Relaxed structures: Fm-3m NiSi2(111) on I4/mmm VNi3(112)

7 cells of NiSi2(111) on 4 of VNi3(112), with [12-3] along [1-10]; the film is strained by −0.7% and −2.0% in the plane and +1.1% along its normal. The learned potential PET-MAD placed the film on the substrate, for up to three pairs of terminations. DFT then relaxed up to 6 Å on each side of the interface, with the rest of the substrate held and the rest of the film rigid, and the same atoms of each slab alone.

The interface (100 Ni, 56 Si and 24 V atoms), relaxed in r2SCAN+rVV10:
180
Lattice="0 9.8542 0 -8.6499 -4.9271 0 0 0 35.84" pbc="T T F"
Ni -7.011 0 6.527
Ni -2.686 0 6.527
Ni -7.011 4.927 6.527
Ni -2.686 4.927 6.527
V -6.992 -2.463 6.611
Ni -4.854 -1.213 6.551
Ni -4.854 1.215 6.55
Ni -0.529 1.215 6.55
V -6.992 2.464 6.611
V -2.667 2.464 6.611
Ni -4.854 3.714 6.551
Ni -0.528 3.714 6.551
Ni -4.854 6.142 6.55
Ni -0.529 6.142 6.55
V -2.667 7.391 6.611
Ni -0.528 8.641 6.551
Ni -5.59 -2.464 8.527
V -5.609 0 8.496
V -1.284 0 8.496
Ni -5.59 2.464 8.527
Ni -1.265 2.463 8.527
V -5.609 4.927 8.496
V -1.284 4.927 8.496
Ni -1.265 7.391 8.527
Ni -7.754 -3.69 8.556
Ni -7.754 -1.24 8.556
Ni -3.429 -1.24 8.556
Ni -7.754 1.237 8.556
Ni -3.429 1.237 8.556
Ni -7.754 3.687 8.556
Ni -3.429 3.687 8.556
Ni -3.429 6.164 8.556
V -8.514 -2.464 10.574
Ni -6.351 -1.232 10.553
Ni -8.521 0.001 10.559
Ni -4.196 0.001 10.559
Ni -6.351 1.23 10.553
Ni -2.026 1.23 10.553
V -8.514 2.463 10.574
V -4.189 2.463 10.574
Ni -6.351 3.695 10.553
Ni -2.026 3.695 10.553
Ni -8.521 4.928 10.559
Ni -4.196 4.928 10.559
Ni -6.351 6.157 10.553
Ni -2.026 6.157 10.553
V -4.189 7.39 10.574
Ni -2.026 8.622 10.553
V -7.135 4.924 12.54
V -2.804 4.931 12.543
Ni -7.117 -2.475 12.568
Ni -4.974 -1.231 12.585
V -7.127 0 12.558
V -2.804 -0.009 12.557
Ni -4.963 1.229 12.586
Ni -0.644 1.226 12.582
Ni -2.797 2.449 12.573
Ni -7.127 2.459 12.577
Ni -4.971 3.689 12.575
Ni -0.648 3.682 12.572
Ni -4.961 6.158 12.588
Ni -0.633 6.153 12.581
Ni -2.805 7.389 12.581
Ni -0.644 8.618 12.583
Ni -7.885 -1.238 14.543
Ni -7.898 -3.714 14.58
V -5.694 -2.483 14.626
Ni -3.604 -1.24 14.602
Ni -5.717 0.033 14.645
Ni -1.421 0.009 14.623
Ni -7.874 1.219 14.635
Ni -3.536 1.185 14.61
V -5.742 2.449 14.587
V -1.396 2.441 14.63
Ni -7.897 3.701 14.597
Ni -3.554 3.7 14.554
Ni -5.76 4.934 14.584
Ni -1.398 4.912 14.593
Ni -3.566 6.151 14.63
V -1.4 7.355 14.598
Ni -6.522 -1.227 16.506
Ni -4.297 2.436 16.453
V -4.421 4.843 16.534
Ni -2.217 8.574 16.498
Ni -6.527 -3.692 16.621
Ni -8.603 -2.489 16.576
Ni -6.473 3.672 16.605
Ni -2.155 3.677 16.592
V -0.046 4.88 16.553
Ni -2.147 6.081 16.638
Ni -0.042 7.457 16.6
V -0.033 9.806 16.601
V -4.322 -0.012 16.682
Ni -6.51 1.203 16.789
Ni -2.16 1.2 16.813
Ni -4.336 7.375 16.807
Si -1.048 2.819 18.427
Si -5.801 -1.454 18.51
Si -2.102 -0.568 18.529
Si -8.261 1.484 18.498
Si -4.741 2.193 18.519
Si -6.98 4.952 18.499
Si -3.406 5.789 18.508
Ni -7.552 -2.772 19.21
Ni -1.319 5 19.176
Ni -6.267 0.715 19.336
Ni -0.051 8.544 19.268
Ni -3.775 -1.992 19.355
Ni -2.638 1.48 19.363
Ni -4.998 4.315 19.362
Si -7.957 -0.658 19.985
Si -0.537 0.787 20.025
Si -6.675 2.887 20.049
Si -2.966 3.619 20.03
Si -5.475 6.428 20.046
Si -1.714 7.123 19.996
Si -4.24 0.084 20.093
Si -7.547 -2.749 21.529
Si -1.351 5.001 21.507
Si -3.819 -2.023 21.608
Si -6.302 0.754 21.59
Si -2.611 1.49 21.607
Si -5.047 4.299 21.614
Si -0.109 8.524 21.563
Ni -7.969 -0.638 22.362
Ni -4.253 0.084 22.432
Ni -0.544 0.785 22.378
Ni -6.715 2.883 22.388
Ni -2.994 3.612 22.399
Ni -5.5 6.427 22.386
Ni -1.765 7.111 22.369
Si -5.918 -1.318 23.177
Si -2.191 -0.622 23.168
Si -8.376 1.483 23.167
Si -4.661 2.207 23.178
Si -0.958 2.901 23.179
Si -7.146 5.011 23.168
Si -3.432 5.726 23.169
Si -7.973 -0.622 24.715
Si -4.265 0.082 24.715
Si -0.558 0.786 24.715
Si -6.737 2.898 24.715
Si -3.03 3.601 24.715
Si -5.501 6.417 24.715
Si -1.794 7.121 24.715
Ni -5.917 -1.319 25.491
Ni -2.21 -0.615 25.491
Ni -8.389 1.496 25.491
Ni -4.681 2.2 25.491
Ni -0.974 2.904 25.491
Ni -7.153 5.016 25.491
Ni -3.446 5.72 25.491
Si -7.569 -2.72 26.31
Si -3.862 -2.016 26.31
Si -6.334 0.8 26.31
Si -2.627 1.504 26.31
Si -5.098 4.319 26.31
Si -1.391 5.023 26.31
Si -0.155 8.543 26.31
Si -5.916 -1.321 27.858
Si -2.208 -0.617 27.858
Si -8.387 1.495 27.858
Si -4.68 2.199 27.858
Si -0.973 2.902 27.858
Si -7.151 5.014 27.858
Si -3.444 5.718 27.858
Ni -7.568 -2.721 28.603
Ni -3.861 -2.018 28.603
Ni -6.332 0.798 28.603
Ni -2.625 1.502 28.603
Ni -5.096 4.317 28.603
Ni -1.389 5.021 28.603
Ni -0.154 8.541 28.603
Si -7.984 -0.602 29.382
Si -4.277 0.102 29.382
Si -0.57 0.806 29.382
Si -6.749 2.918 29.382
Si -3.042 3.621 29.382
Si -5.513 6.437 29.382
Si -1.806 7.141 29.382

The strained slab of Fm-3m NiSi2(111) alone (28 Ni and 56 Si atoms), relaxed in r2SCAN+rVV10:
84
Lattice="0 9.8542 0 -8.6499 -4.9271 0 0 0 24" pbc="T T F"
Si -5.898 -1.368 6.63
Si -2.191 -0.665 6.63
Si -8.37 1.447 6.63
Si -4.662 2.151 6.63
Si -0.955 2.855 6.63
Si -7.134 4.966 6.63
Si -3.427 5.67 6.63
Ni -7.549 -2.768 7.352
Ni -3.841 -2.064 7.352
Ni -6.313 0.751 7.352
Ni -2.606 1.455 7.352
Ni -5.077 4.271 7.352
Ni -1.37 4.974 7.352
Ni -0.134 8.494 7.352
Si -7.965 -0.648 8.074
Si -4.258 0.056 8.074
Si -0.551 0.76 8.074
Si -6.729 2.872 8.074
Si -3.022 3.576 8.074
Si -5.494 6.391 8.074
Si -1.787 7.095 8.074
Si -7.552 -2.77 9.633
Si -3.845 -2.066 9.633
Si -6.316 0.75 9.633
Si -2.609 1.453 9.633
Si -5.081 4.269 9.633
Si -1.374 4.973 9.633
Si -0.138 8.492 9.633
Ni -7.972 -0.651 10.436
Ni -4.265 0.052 10.436
Ni -0.558 0.756 10.436
Ni -6.737 2.868 10.436
Ni -3.029 3.572 10.436
Ni -5.501 6.387 10.436
Ni -1.794 7.091 10.436
Si -5.919 -1.347 11.231
Si -2.212 -0.644 11.231
Si -8.391 1.468 11.231
Si -4.684 2.172 11.231
Si -0.976 2.876 11.231
Si -7.155 4.988 11.231
Si -3.448 5.691 11.231
Si -7.981 -0.651 12.767
Si -4.273 0.053 12.767
Si -0.566 0.757 12.767
Si -6.745 2.869 12.767
Si -3.038 3.573 12.767
Si -5.509 6.388 12.767
Si -1.802 7.092 12.767
Ni -5.925 -1.348 13.543
Ni -2.218 -0.644 13.543
Ni -8.397 1.468 13.543
Ni -4.689 2.172 13.543
Ni -0.982 2.876 13.543
Ni -7.161 4.987 13.543
Ni -3.454 5.691 13.543
Si -7.577 -2.748 14.362
Si -3.87 -2.044 14.362
Si -6.342 0.771 14.362
Si -2.635 1.475 14.362
Si -5.106 4.291 14.362
Si -1.399 4.994 14.362
Si -0.163 8.514 14.362
Si -5.924 -1.349 15.909
Si -2.216 -0.646 15.909
Si -8.395 1.466 15.909
Si -4.688 2.17 15.909
Si -0.981 2.874 15.909
Si -7.159 4.985 15.909
Si -3.452 5.689 15.909
Ni -7.576 -2.75 16.655
Ni -3.869 -2.046 16.655
Ni -6.34 0.769 16.655
Ni -2.633 1.473 16.655
Ni -5.104 4.289 16.655
Ni -1.397 4.993 16.655
Ni -0.162 8.512 16.655
Si -7.992 -0.63 17.434
Si -4.285 0.073 17.434
Si -0.578 0.777 17.434
Si -6.757 2.889 17.434
Si -3.05 3.593 17.434
Si -5.521 6.408 17.434
Si -1.814 7.112 17.434
